Relaxed surfaces of YClTl2Sb4O12 (R-3)

Miller indices refer to the conventional cell with roughly a = 5.3 Å, c = 39.6 Å. A slab's termination, or an adsorbate's site, needn't be the most stable one. Unless it was free, the lattice is the bulk crystal's, which may come from another functional.

A (0001) slab (2 Cl, 24 O, 8 Sb, 4 Tl and 2 Y atoms), relaxed in r2SCAN+rVV10:
40
Lattice="5.259 0 0 0 9.1088 0 0 0 28.5574" pbc="T T F"
Cl 5.244 8.999 7.86
Tl 2.612 1.309 8.703
Tl 0.029 6.316 8.828
O 4.579 1.512 10.793
O 1.625 3.228 10.764
O 4.258 4.37 10.772
O 1.979 6.092 10.775
O 4.292 7.751 10.813
O 1.676 8.919 10.8
Sb 0.014 0.008 11.812
Sb 5.245 3.04 11.805
Sb 2.615 4.547 11.803
Sb 2.642 7.586 11.851
O 0.737 1.526 12.959
O 3.567 3.163 12.961
O 0.937 4.437 12.951
O 3.351 6.057 12.974
O 0.955 7.722 12.974
O 3.599 8.976 12.979
Y 2.629 1.518 14.279
Y 0 6.073 14.279
O 4.522 1.511 15.598
O 1.66 3.169 15.579
O 4.304 4.423 15.584
O 1.908 6.088 15.583
O 4.322 7.708 15.606
O 1.691 8.982 15.597
Sb 5.245 3.028 16.745
Sb 2.617 4.559 16.706
Sb 2.644 7.598 16.755
Sb 0.014 9.105 16.752
O 0.966 4.394 17.745
O 0.68 1.525 17.764
O 3.583 3.226 17.758
O 3.28 6.053 17.782
O 1.001 7.775 17.785
O 3.634 8.917 17.793
Tl 5.23 5.829 19.729
Tl 2.647 1.728 19.854
Cl 0.015 3.146 20.698

A (11-26) slab (5 Cl, 60 O, 20 Sb, 10 Tl and 5 Y atoms), relaxed in r2SCAN+rVV10 with the first 42 atoms held:
100
Lattice="9.1088 0 0 3.0363 14.2624 0 0 0 29.4881" pbc="T T F"
Y 3.036 6.506 12.3
Cl 4.554 13.637 12.3
O 9.285 2.656 12.538
O 7.585 5.017 12.494
O 5.887 2.651 12.552
Tl 7.591 0.465 12.732
O 1.394 4.934 12.703
O 4.684 4.938 12.694
O 3.045 2.538 12.837
Sb 6.073 8.779 13.202
Sb 9.109 8.806 13.212
Sb 1.518 3.236 13.832
Sb 4.554 3.263 13.842
O 7.582 9.504 14.207
O 5.943 7.104 14.349
O 9.233 7.108 14.34
Tl 3.036 11.577 14.311
O 3.042 7.025 14.549
O 4.74 9.391 14.492
O 10.45 9.386 14.505
Y 7.591 5.536 14.744
Cl 9.109 12.667 14.744
O 3.031 4.048 14.939
O 1.333 1.681 14.996
O 4.731 1.687 14.983
O 5.948 3.965 15.148
O 9.239 3.968 15.139
Tl 6.073 13.758 15.177
O 7.599 1.568 15.281
Sb 10.627 7.81 15.646
Sb 4.554 7.836 15.656
Sb 6.073 2.266 16.276
Sb 9.109 2.293 16.286
O 3.028 8.534 16.652
O 1.388 6.135 16.794
O 4.679 6.138 16.785
Tl 7.591 10.607 16.756
O 5.896 8.416 16.95
O 9.294 8.422 16.936
O 7.596 6.055 16.994
Y 3.036 4.567 17.188
Cl 4.554 11.698 17.188
O 2.766 4.797 7.879
O 9.154 6.392 8.105
Sb 4.524 5.46 8.817
Sb 1.397 5.479 9.017
O 6.071 8.695 9.449
Cl 10.901 13.942 9.447
O 5.04 11.309 9.542
O 9.335 9.134 9.56
Y 7.822 7.484 9.736
O 3.127 8.939 9.677
O 1.201 3.742 9.961
O 4.685 3.798 9.97
O 3.013 6.142 10.052
Tl 2.997 1.95 10.191
Tl 3.609 12.615 10.177
O 6.066 5.953 10.33
O 7.583 3.495 10.405
Sb 4.801 9.598 10.476
O 9.364 6.027 10.634
Sb 10.708 9.577 10.727
Sb 6.06 4.277 11.338
Sb 9.071 4.252 11.418
O 2.96 10.81 11.419
Tl 7.652 12.159 11.762
O 4.632 8.139 11.951
O 10.62 8.118 12.04
O 5.895 10.342 12.006
O 7.633 8.032 12.109
O 9.409 10.377 12.061
O 5.773 0.696 17.427
O 4.562 2.955 17.448
O 7.549 3.041 17.379
O 0.177 0.731 17.483
O 1.441 2.933 17.537
Tl 10.566 13.176 17.726
O 3.113 0.262 18.069
Sb 6.111 6.82 18.07
Sb 9.122 6.795 18.151
Sb 4.473 1.496 18.761
O 5.817 5.046 18.854
Sb 1.272 1.474 19.012
O 7.599 7.578 19.083
O 9.116 5.119 19.158
Tl 3.076 9.122 19.297
Tl 5.499 12.72 19.311
O 3.059 4.93 19.436
O 4.871 7.33 19.527
O 10.496 7.275 19.518
O 2.945 2.133 19.811
Y 7.359 3.589 19.752
O 5.847 1.939 19.928
O 4.068 14.026 19.946
O 9.11 2.378 20.039
Cl 7.317 11.392 20.041
Sb 4.676 5.594 20.471
Sb 1.549 5.612 20.671
O 6.027 4.681 21.383
O 3.307 6.275 21.609

A (11-20) slab (5 Cl, 60 O, 20 Sb, 10 Tl and 5 Y atoms), relaxed in r2SCAN+rVV10:
100
Lattice="9.1088 0 0 3.0363 13.2574 0 0 0 27.7946" pbc="T T F"
O 6.066 11.033 7.543
O 9.15 10.98 7.568
O 2.858 0.814 7.733
O 6.261 0.805 7.727
O 3.056 10.333 7.733
O 9.115 0.65 7.97
Tl 7.674 8.84 8.067
Y 7.599 12.808 8.425
O 9.107 3.109 8.491
Sb 1.508 1.809 8.555
Sb 7.605 1.795 8.565
Tl 4.434 5.222 8.665
Sb 4.607 11.049 8.723
Sb 10.612 11.008 8.746
Cl 1.784 6.639 8.816
O 2.716 3.17 9.344
O 6.408 3.173 9.334
O 3.048 11.927 9.678
O 5.903 12.072 9.938
O 9.313 12.077 9.932
O 4.835 9.718 10.123
O 10.37 9.72 10.184
O 1.512 1.189 10.441
O 4.561 1.18 10.49
O 7.598 1.198 10.457
O 7.611 9.765 10.573
Cl 6.016 6.556 10.852
Tl 9.054 5.486 11.01
Sb 3.035 2.354 11.115
Sb 6.069 2.386 11.109
Tl 3.082 7.813 11.269
Sb 6.067 10.693 11.354
Sb 9.124 10.731 11.372
O 4.539 3.527 11.59
Y 3.038 13.15 11.584
O 1.774 3.548 12.058
O 7.327 3.546 12.085
O 7.585 11.763 12.196
O 4.677 11.771 12.36
O 10.521 11.774 12.384
O 2.918 1.389 12.907
O 6.171 1.39 12.903
O 5.848 9.569 12.946
O 9.318 9.586 12.952
O 9.107 1.421 13.19
O 3.053 9.569 13.448
Tl 4.524 5.489 13.656
Sb 7.558 2.616 13.775
Sb 1.534 2.651 13.765
Y 4.554 0 13.897
Cl 1.518 6.629 13.897
Sb 4.587 10.641 14.019
Sb 10.611 10.607 14.029
Tl 7.621 7.769 14.139
O 9.092 3.689 14.347
O 3.038 11.837 14.604
O 2.827 3.672 14.842
O 6.297 3.689 14.849
O 5.974 11.868 14.891
O 9.227 11.869 14.887
O 1.624 1.483 15.411
O 7.468 1.486 15.435
O 4.56 1.494 15.598
O 4.818 9.711 15.709
O 10.371 9.71 15.736
Y 9.107 0.108 16.211
O 7.606 9.73 16.204
Sb 3.021 2.526 16.422
Sb 6.078 2.565 16.44
Tl 9.063 5.444 16.525
Sb 6.076 10.872 16.685
Sb 9.11 10.904 16.68
Tl 3.091 7.771 16.785
Cl 6.129 6.701 16.942
O 4.534 3.493 17.222
O 4.547 12.06 17.338
O 7.584 12.077 17.305
O 10.633 12.069 17.353
O 1.775 3.538 17.611
O 7.31 3.54 17.671
O 2.832 1.181 17.862
O 6.242 1.185 17.857
O 9.097 1.331 18.117
O 5.737 10.084 18.461
O 9.429 10.087 18.451
Sb 1.533 2.249 19.048
Cl 10.361 6.618 18.979
Sb 7.538 2.208 19.072
Tl 7.711 8.035 19.13
Sb 10.637 11.448 19.24
Sb 4.54 11.462 19.23
O 3.038 10.148 19.303
Y 4.546 0.449 19.37
Tl 4.471 4.417 19.727
O 3.03 12.608 19.824
O 9.089 2.924 20.062
O 9.287 12.443 20.062
O 5.884 12.452 20.068
O 2.995 2.277 20.227
O 6.079 2.225 20.251

A (11-20) slab (7 Cl, 84 O, 28 Sb, 14 Tl and 7 Y atoms), relaxed in r2SCAN+rVV10:
140
Lattice="9.1088 0 0 3.0363 13.2574 0 0 0 33.0535" pbc="T T F"
O 9.154 11.133 7.496
O 6.063 11.194 7.477
O 6.261 0.975 7.743
O 3.056 10.45 7.662
O 2.877 1.005 7.751
O 9.125 0.836 7.966
Tl 7.676 9.002 7.959
Y 7.598 12.958 8.412
Sb 7.606 1.938 8.611
Sb 1.52 1.964 8.605
O 9.109 3.262 8.613
Tl 4.463 5.283 8.679
Sb 10.61 11.119 8.681
Sb 4.607 11.156 8.66
Cl 1.797 6.687 8.766
O 6.412 3.283 9.444
O 2.717 3.292 9.465
O 3.046 12.04 9.604
O 5.9 12.166 9.895
O 9.308 12.171 9.886
O 4.832 9.81 10.046
O 10.371 9.816 10.102
O 4.564 1.247 10.518
O 1.525 1.254 10.456
O 7.595 1.262 10.471
O 7.607 9.854 10.494
Tl 9.072 5.362 10.894
Cl 6.014 6.574 10.887
Sb 3.036 2.391 11.201
Sb 6.077 2.423 11.192
Tl 3.076 7.836 11.232
Sb 6.064 10.771 11.292
Sb 9.122 10.807 11.306
Y 3.039 13.21 11.538
O 4.545 3.532 11.729
O 1.737 3.497 12.178
O 7.367 3.501 12.204
O 7.583 11.82 12.16
O 4.672 11.853 12.314
O 10.517 11.86 12.334
O 6.182 1.333 12.944
O 5.826 9.639 12.864
O 9.332 9.653 12.866
O 2.917 1.337 12.957
O 9.112 1.354 13.256
O 3.041 9.663 13.306
Tl 4.522 5.463 13.764
Cl 10.552 6.556 13.752
Tl 7.581 7.722 13.836
Sb 1.527 2.548 13.87
Sb 7.569 2.51 13.875
Sb 4.559 10.705 13.945
Y 7.59 13.247 13.913
Sb 10.621 10.678 13.951
O 9.091 3.57 14.516
O 3.034 11.862 14.676
O 6.233 3.543 14.844
O 2.878 3.547 14.854
O 5.952 11.868 14.867
O 9.24 11.874 14.866
O 1.639 1.373 15.56
O 7.459 1.368 15.575
O 4.759 9.671 15.578
O 10.412 9.67 15.597
O 4.559 1.342 15.789
O 7.603 9.713 15.883
Y 0 0 16.527
Sb 3.042 2.492 16.497
Sb 6.064 2.524 16.503
Tl 9.112 5.518 16.488
Cl 6.073 6.629 16.527
Tl 3.033 7.739 16.565
Sb 6.081 10.733 16.551
Sb 9.103 10.766 16.556
O 4.542 3.544 17.17
O 7.586 11.915 17.265
O 1.733 3.588 17.456
O 7.386 3.586 17.476
O 4.686 11.889 17.479
O 10.506 11.885 17.494
O 2.905 1.383 18.187
O 6.193 1.39 18.187
O 5.912 9.714 18.21
O 9.267 9.711 18.199
O 9.112 1.395 18.378
O 3.054 9.688 18.538
Y 4.555 0.01 19.14
Sb 1.524 2.579 19.103
Sb 7.586 2.553 19.109
Tl 4.564 5.535 19.217
Sb 4.576 10.748 19.179
Sb 10.618 10.709 19.183
Cl 1.594 6.702 19.302
Tl 7.623 7.795 19.29
O 9.104 3.594 19.747
O 3.033 11.904 19.798
O 5.963 11.925 20.11
O 9.228 11.92 20.096
O 2.813 3.605 20.187
O 6.319 3.619 20.189
O 1.628 1.397 20.719
O 7.473 1.404 20.74
O 4.778 9.756 20.85
O 4.562 1.438 20.894
O 10.408 9.76 20.875
O 7.601 9.726 21.324
Y 9.106 0.048 21.516
Sb 3.023 2.45 21.748
Sb 6.081 2.486 21.761
Tl 9.069 5.422 21.822
Sb 6.068 10.834 21.861
Sb 9.109 10.867 21.853
Cl 6.131 6.683 22.167
Tl 3.073 7.896 22.16
O 7.582 12.01 22.535
O 4.538 3.403 22.559
O 4.55 11.996 22.583
O 10.62 12.003 22.598
O 1.774 3.442 22.952
O 7.313 3.447 23.007
O 2.837 1.087 23.168
O 6.245 1.091 23.158
O 9.099 1.217 23.45
O 5.733 9.974 23.61
O 9.428 9.965 23.588
Cl 10.348 6.571 24.287
Sb 1.535 2.139 24.373
Sb 7.539 2.102 24.393
Tl 7.682 7.974 24.374
O 3.036 9.995 24.441
Sb 4.539 11.319 24.442
Sb 10.625 11.294 24.448
Y 4.547 0.299 24.642
Tl 4.469 4.255 25.094
O 3.02 12.422 25.088
O 5.884 12.283 25.31
O 9.269 12.252 25.303
O 9.089 2.808 25.392
O 2.991 2.124 25.557
O 6.082 2.064 25.576

A (21-37) slab (7 Cl, 84 O, 28 Sb, 14 Tl and 7 Y atoms), relaxed in r2SCAN+rVV10 with the first 55 atoms held:
140
Lattice="13.9139 0 0 6.957 13.8525 0 0 0 27.445" pbc="T T F"
O 6.473 4.963 11.475
O 8.315 2.712 11.558
Sb 13.914 12.649 11.694
O 0.803 0.063 11.865
Sb 15.902 4.004 11.915
Tl 10.932 9.63 12.009
O 9.076 11.694 12.047
Y 12.92 1.497 12.075
O 9.807 5.153 12.104
Tl 7.951 7.218 12.141
Sb 16.895 12.843 12.235
O 11.123 2.932 12.285
Sb 4.969 4.198 12.456
O 3.611 0.283 12.592
O 12.41 11.885 12.675
O 6.518 0.379 12.909
O 14.352 3.115 12.889
O 12.541 5.396 12.905
Cl 13.914 8.673 12.899
O 15.287 11.951 12.892
O 15.418 5.462 13.123
O 3.346 3.211 13.205
Sb 8.945 13.148 13.342
O 9.748 0.562 13.513
Sb 10.932 4.504 13.562
Y 7.951 1.997 13.722
Tl 5.963 10.129 13.657
O 18.02 12.193 13.694
O 4.838 5.652 13.751
Tl 16.895 7.717 13.788
O 6.154 3.431 13.932
Sb 11.926 13.342 13.882
Sb 13.914 4.698 14.103
O 12.556 0.782 14.24
O 7.441 12.384 14.322
O 9.383 3.614 14.536
Cl 8.945 9.172 14.546
O 10.318 12.45 14.54
O 1.549 0.878 14.556
O 7.572 5.895 14.553
O 10.449 5.961 14.77
O 12.291 3.71 14.853
Sb 17.889 13.647 14.989
O 4.778 1.061 15.16
Sb 5.963 5.003 15.21
Tl 14.908 10.628 15.304
O 13.051 12.693 15.341
Y 2.982 2.496 15.37
O 13.783 6.151 15.398
Tl 11.926 8.216 15.436
Sb 6.957 13.841 15.53
O 15.099 3.93 15.58
Sb 8.945 5.197 15.751
O 7.586 1.281 15.887
O 16.385 12.883 15.97
O 13.847 3.71 7.843
Sb 9.82 12.262 8.049
O 14.396 12.903 7.95
Cl 16.415 6.707 8.243
O 11.419 13.725 8.205
Sb 11.97 2.901 8.489
O 2.879 2.999 8.528
O 5.861 4.289 8.716
O 18.949 10.729 8.701
O 11.409 11.178 8.673
O 17.489 13.061 8.729
Tl 16.157 10.548 8.78
Y 8.828 0.563 8.927
Tl 4.024 5.043 8.906
Cl 7.997 7.711 8.881
Sb 12.817 12.499 8.865
O 7.17 1.921 9.133
Sb 15.001 3.117 9.21
O 8.512 11.046 9.264
Tl 6.551 9.523 9.422
O 20.453 13.232 9.415
O 8.587 4.457 9.62
O 9.344 13.439 9.644
O 10.352 2.084 9.668
O 11.484 4.389 9.727
O 13.342 2.204 9.88
Sb 18.802 12.294 9.877
Sb 6.954 3.504 10.148
Y 3.952 1.159 10.166
O 13.827 11.372 10.212
O 14.893 4.682 10.379
Tl 12.923 6.47 10.529
O 12.671 13.624 10.468
Sb 7.914 12.391 10.559
Sb 9.926 3.661 10.781
O 2.05 2.347 10.851
O 17.389 11.406 11.003
O 15.519 13.633 10.999
Cl 5.059 8.138 11.125
O 6.352 11.274 11.103
O 5.287 2.712 11.16
O 3.58 4.953 11.247
O 18.476 13.715 11.376
O 4.369 4.14 16.099
O 19.238 12.871 16.185
O 10.558 1.293 16.279
O 16.5 6.63 16.433
O 7.331 4.223 16.475
O 5.458 6.438 16.478
O 13.786 1.636 16.555
Sb 5.952 0.321 16.667
Tl 9.81 11.368 16.824
Sb 14.918 5.47 16.876
O 10.168 4.214 17.013
Cl 18.5 9.722 17.028
O 7.874 13.22 17.15
O 9.023 6.481 17.247
Sb 8.919 0.582 17.295
Y 11.985 2.809 17.328
O 2.572 1.821 17.557
Sb 4.047 5.534 17.584
Tl 17.713 11.823 17.745
O 11.367 13.433 17.708
O 5.564 1.89 17.784
O 13.414 4.536 17.757
O 14.293 13.391 17.808
O 2.355 4.653 18.067
O 14.319 6.86 18.194
Sb 0.869 1.022 18.254
O 8.755 2.079 18.417
Tl 16.131 8.072 18.355
Y 7.039 3.415 18.521
Sb 10.001 5.348 18.593
O 17.069 13.497 18.612
O 5.349 4.768 18.749
Tl 6.771 7.166 18.731
Cl 15.303 10.328 18.7
O 11.409 6.658 18.882
O 3.928 7.059 18.85
Sb 3.889 1.044 18.963
O 13.282 1.809 19.045
O 11.388 4.124 19.311
O 8.412 4.958 19.504
Sb 12.946 5.49 19.463
O 2.041 0.273 19.558

A (3-2-12) slab (7 Cl, 84 O, 28 Sb, 14 Tl and 7 Y atoms), relaxed in r2SCAN+rVV10 with the first 54 atoms held:
140
Lattice="13.9139 0 0 -5.9631 13.307 0 0 0 28.0123" pbc="T T F"
O 9.559 3.608 11.787
Tl 4.969 5.584 11.821
Sb 1.988 10.941 11.933
O 6.518 12.107 11.933
O -2.85 9.923 11.96
Y 4.969 0.148 12.291
O 0.365 1.468 12.321
Cl 1.988 6.802 12.291
O 3.611 12.136 12.262
O 11.371 1.496 12.65
Sb 1.988 2.663 12.649
O 6.826 3.68 12.622
Tl -0.994 8.02 12.762
O 8.33 9.996 12.795
O 5.453 10.015 13.021
O 0.803 12.201 13.019
Sb -3.975 11.068 13.074
Sb -0.994 2.684 13.224
O 8.142 1.551 13.279
O 3.492 3.737 13.276
O 0.615 3.757 13.502
Tl 9.939 5.732 13.536
Sb 6.957 11.089 13.648
O -2.426 12.256 13.648
O 2.119 10.072 13.675
Y 9.939 0.297 14.006
O 5.334 1.616 14.036
Cl 6.957 6.95 14.006
O -5.334 12.284 13.977
O 11.795 3.829 14.337
O 2.426 1.645 14.365
Sb 6.957 2.812 14.364
Tl 3.975 8.169 14.477
O -0.615 10.144 14.51
O -3.492 10.164 14.736
O 5.772 12.35 14.734
Sb 0.994 11.217 14.789
Sb 3.975 2.833 14.939
O 13.111 1.699 14.994
O 8.461 3.885 14.991
O 5.584 3.905 15.217
Tl 0.994 5.88 15.251
O 7.088 10.22 15.39
Sb -1.988 11.237 15.363
O 2.543 12.404 15.363
Y 0.994 0.445 15.721
Cl -1.988 7.099 15.721
O -0.365 12.433 15.692
O 10.303 1.765 15.75
O 7.395 1.793 16.08
Sb 11.926 2.96 16.079
O 2.85 3.977 16.052
Tl 8.945 8.317 16.192
O 4.355 10.293 16.225
O 6.848 9.892 7.399
O 4.033 11.253 7.579
Sb 8.822 10.77 7.756
Cl 7.773 6.244 8.091
O 7.222 1.055 8.203
O 1.101 11.026 8.22
Tl 2.762 9.114 8.279
Sb 5.744 11.026 8.435
O 7.418 12.07 8.63
O -3.736 12.007 8.743
Y 2.731 12.822 8.859
O 4.417 0.975 9.005
O 1.443 1.49 9.161
Sb 6.025 2.085 9.219
O 10.725 3.422 9.174
O -1.645 9.891 9.203
Tl 9.323 4.89 9.277
O 9.279 9.719 9.441
O 4.564 3.446 9.483
Sb -0.088 10.935 9.688
Sb 3.042 2.171 9.795
O 7.392 3.427 9.833
O 4.776 12.206 9.79
O 12.251 1.285 9.978
O 5.88 9.877 10.032
Sb -3.137 10.837 10.156
Y 0.079 0.157 10.347
Tl 0.104 5.224 10.369
Cl 10.697 6.688 10.489
O 1.396 12.17 10.483
O 9.256 1.306 10.559
O -1.429 12.014 10.614
Sb 11.001 2.404 10.82
O 2.077 3.563 10.887
Tl 7.789 8.175 10.947
O 3.332 9.967 10.921
O 6.347 1.42 11.038
O 0.548 9.814 11.142
Sb 4.978 11.007 11.366
O -4.218 12.055 11.377
Sb 7.982 2.509 11.528
O 3.222 1.398 11.612
O -1.517 3.643 11.597
O 1.517 10.257 16.415
O -3.222 12.503 16.401
Sb 5.932 11.392 16.485
O 4.218 1.846 16.635
Sb 8.936 2.894 16.646
O -0.548 4.087 16.871
O 7.567 12.481 16.974
O 10.582 3.934 17.092
Tl 6.125 5.726 17.065
O -2.077 10.338 17.126
Sb 2.913 11.497 17.192
O 1.429 1.887 17.398
O 12.518 1.731 17.53
Cl 3.217 7.212 17.523
O 4.658 12.595 17.453
Tl -0.104 8.676 17.643
Y 5.884 0.437 17.665
Sb 3.137 3.064 17.856
O 8.034 4.024 17.98
O 1.662 12.616 18.034
O 9.138 1.695 18.222
O 6.522 10.474 18.18
Sb -3.042 11.729 18.218
Sb 0.088 2.966 18.324
O -4.564 10.455 18.53
O 4.635 4.181 18.571
Tl 4.591 9.011 18.735
O 1.645 4.01 18.81
O 3.189 10.479 18.839
Sb 7.889 11.815 18.793
O -1.443 12.411 18.851
O -4.417 12.926 19.007
Y 11.183 1.079 19.154
O 3.736 1.894 19.269
O 6.496 1.831 19.382
Sb 8.169 2.875 19.577
Tl 11.152 4.787 19.734
O -1.101 2.875 19.793
O 6.692 12.845 19.809
Cl 6.141 7.657 19.921
Sb 5.092 3.13 20.256
O 9.88 2.648 20.433
O 7.066 4.009 20.614

A (3-1-27) slab (7 Cl, 84 O, 28 Sb, 14 Tl and 7 Y atoms), relaxed in r2SCAN+rVV10 with the first 57 atoms held:
140
Lattice="13.9139 0 0 -6.957 13.8525 0 0 0 27.7001" pbc="T T F"
O -0.857 2.031 11.813
O 3.613 8.576 11.765
Sb 1.988 9.654 11.822
Sb 3.975 1.01 12.043
O 6.462 8.644 11.992
O -1.347 13.653 11.961
Tl -0.994 6.635 12.137
O 0.446 10.96 12.122
Y -5.963 12.355 12.203
Tl 9.939 4.223 12.268
O 1.542 13.75 12.283
O 2.482 2.213 12.414
Sb 4.969 9.848 12.363
O 3.335 11.057 12.444
Sb 6.957 1.204 12.583
O 5.332 2.282 12.64
O -4.112 8.826 12.592
O 11.732 0.076 12.869
Cl 1.988 5.678 13.026
O 6.158 11.281 13.183
O -1.356 9.075 13.413
O 8.087 2.531 13.46
Sb -2.982 10.153 13.469
O 0.64 0.299 13.609
O 1.493 9.143 13.639
Sb 12.92 1.509 13.69
Tl 7.951 7.134 13.784
O -4.523 11.459 13.769
O 3.53 0.397 13.931
Tl 4.969 4.722 13.916
Y 2.982 12.854 13.85
Sb 0 10.347 14.01
O 11.427 2.713 14.061
O -1.634 11.557 14.092
Sb 1.988 1.703 14.231
O 4.833 9.325 14.24
O 0.362 2.781 14.288
O 6.762 0.575 14.517
Cl -2.982 6.178 14.674
O 1.188 11.78 14.831
O 3.118 3.03 15.108
O 7.588 9.574 15.06
Sb 5.963 10.652 15.117
O 9.585 0.799 15.256
Sb 7.951 2.008 15.338
O -3.476 9.642 15.286
Tl 2.982 7.633 15.432
O 4.421 11.958 15.417
Y -1.988 13.353 15.498
O 12.474 0.896 15.578
Tl 0 5.221 15.563
O 6.458 3.212 15.709
Sb -4.969 10.846 15.658
O 7.31 12.056 15.739
Sb 10.932 2.202 15.878
O 9.307 3.28 15.935
O -0.137 9.825 15.887
O -2.73 7.68 7.35
O 2.724 9.401 7.756
O 5.772 12.235 8.018
Tl 9.714 6.023 8.22
O 0.009 7.87 8.19
Cl 3.235 4.106 8.302
Sb -1.778 8.669 8.573
O 5.967 9.053 8.688
O 1.431 1.055 8.767
Y 4.355 10.708 8.761
Sb 6.924 13.49 8.814
Sb 1.254 9.183 8.907
O -5.35 12.405 8.883
O -2.411 12.92 8.943
Tl 5.84 3.113 8.97
O -3.151 10.071 8.987
O -0.436 10.237 8.962
O 12.593 1.101 9.064
Sb -4.002 13.788 9.357
O 0.794 13.043 9.52
Cl -2.11 4.795 9.916
O 8.643 8.143 9.987
O 2.321 10.479 10.036
O 3.94 1.493 10.138
Tl 0.922 3.503 10.232
Tl 3.592 6.286 10.232
Sb 7.032 9.23 10.214
Y -0.999 11.986 10.326
O 3.664 13.135 10.251
Sb 8.925 0.324 10.428
O -2.328 8.08 10.378
O 1.054 8.341 10.694
Sb -3.839 9.367 10.676
O 5.528 10.626 10.656
O 6.56 13.276 10.749
O 7.521 1.709 10.773
O 10.256 1.756 10.76
O 8.374 10.54 10.839
Sb 11.928 0.701 10.876
Cl 6.241 5.267 11.1
O -4.207 13.41 11.305
O -2.737 10.796 11.586
O 1.74 1.067 16.133
O -3.749 12.291 16.414
Cl 6.805 6.573 16.714
Sb 0.993 11.178 16.816
O 4.548 1.312 16.884
O 5.403 10.154 16.949
O 7.403 1.233 17.05
Sb 2.852 2.5 17.017
O 11.821 3.535 17.035
O 2.669 10.128 16.961
O -0.604 12.434 16.966
Tl 9.623 5.587 17.152
O 1.353 3.809 17.342
Tl -1.77 8.417 17.271
Sb 3.987 11.568 17.272
Y 6.97 13.743 17.333
Sb 5.892 2.626 17.487
O 2.287 12.601 17.467
O -4.923 10.332 17.575
O 10.599 1.368 17.666
O 4.284 3.719 17.719
Cl 0.96 7.15 17.835
O 5.177 12.672 18.187
Sb -3.957 11.926 18.35
Tl 6.956 8.835 18.489
O 0.311 10.733 18.619
O -0.551 1.618 18.721
O 2.163 1.802 18.72
Sb 11.663 2.645 18.806
O -5.559 12.775 18.751
O -2.604 13.292 18.844
Y 8.556 1.122 18.939
Sb -0.968 12.201 18.896
O 6.938 2.766 19.033
O -2.446 10.787 18.952
Sb 0.786 3.191 19.128
Tl 3.144 5.843 19.393
O -1.014 3.962 19.535
O 0.192 13.44 19.705
O 10.196 2.423 19.961
O 1.717 4.204 20.352

A (01-18) slab (4 Cl, 48 O, 16 Sb, 8 Tl and 4 Y atoms), relaxed in r2SCAN+rVV10 with the first 34 atoms held:
80
Lattice="5.259 0 0 0 17.9794 0 0 0 27.8884" pbc="T T F"
O 0.73 13.932 11.383
Sb 2.629 0.778 11.678
Sb 0 12.053 11.713
Tl 0 7.804 11.938
O 1.675 16.98 11.94
O 4.271 10.398 12.016
Cl 2.629 5.913 12.265
Y 2.629 14.903 12.265
O 0.988 1.429 12.514
Tl 0 4.023 12.592
O 3.584 12.826 12.59
Sb 0 17.753 12.817
Sb 2.629 11.049 12.852
O 4.529 15.874 13.147
O 1.962 9.259 13.259
O 3.603 0.648 13.367
O 0.945 11.972 13.522
O 1.684 14.757 14.366
O 4.285 8.102 14.522
O 0.668 17.471 14.629
O 3.359 10.855 14.741
Sb 0 15.681 15.037
Sb 2.629 8.976 15.071
Tl 2.629 4.727 15.296
O 4.304 13.903 15.299
O 1.641 7.321 15.374
Cl 0 2.837 15.623
Y 0 11.826 15.623
O 0.955 9.75 15.948
O 3.618 16.332 15.872
Tl 2.629 0.946 15.95
Sb 0 7.972 16.21
Sb 2.629 14.677 16.175
O 1.9 12.798 16.505
O 0.171 4.927 6.987
Tl 1.941 6.512 7.661
O 1.07 2.159 7.802
O 4.259 14.295 7.817
O 3.365 16.97 8.005
Sb 4.936 3.59 8.148
O 3.878 1.884 8.41
O 1.707 13.619 8.504
Sb 2.732 15.291 8.528
O 3.183 4.293 8.722
Tl 2.738 10.506 8.763
Y 5.133 0.08 8.874
Cl 0.078 8.733 8.852
O 0.934 15.947 9.19
Sb 2.267 2.665 9.326
Sb 0.056 14.107 9.442
O 0.662 3.709 9.838
O 1.755 0.787 9.889
O 4.668 12.314 9.863
O 3.64 15.015 10.253
O 4.312 17.855 10.988
O 3.134 2.576 11.097
O 1.663 11.182 11.159
O 0.967 15.548 16.729
O 4.754 6.174 16.792
O 3.576 8.875 16.9
O 4.248 11.714 17.635
O 0.874 7.963 17.999
O 3.22 14.415 18.026
O 1.968 5.041 18.05
Sb 2.574 12.622 18.446
Sb 0.363 6.085 18.563
O 1.696 10.782 18.699
Cl 2.551 0.017 19.037
Y 2.755 8.67 19.014
Tl 5.151 16.223 19.126
O 4.705 4.457 19.166
Sb 5.157 11.439 19.36
O 0.922 13.11 19.385
O 4.01 6.866 19.478
Sb 2.952 5.16 19.74
O 4.523 9.76 19.883
O 1.559 6.591 20.086
O 3.629 12.434 20.072
Tl 0.689 2.238 20.228
O 2.458 3.823 20.901
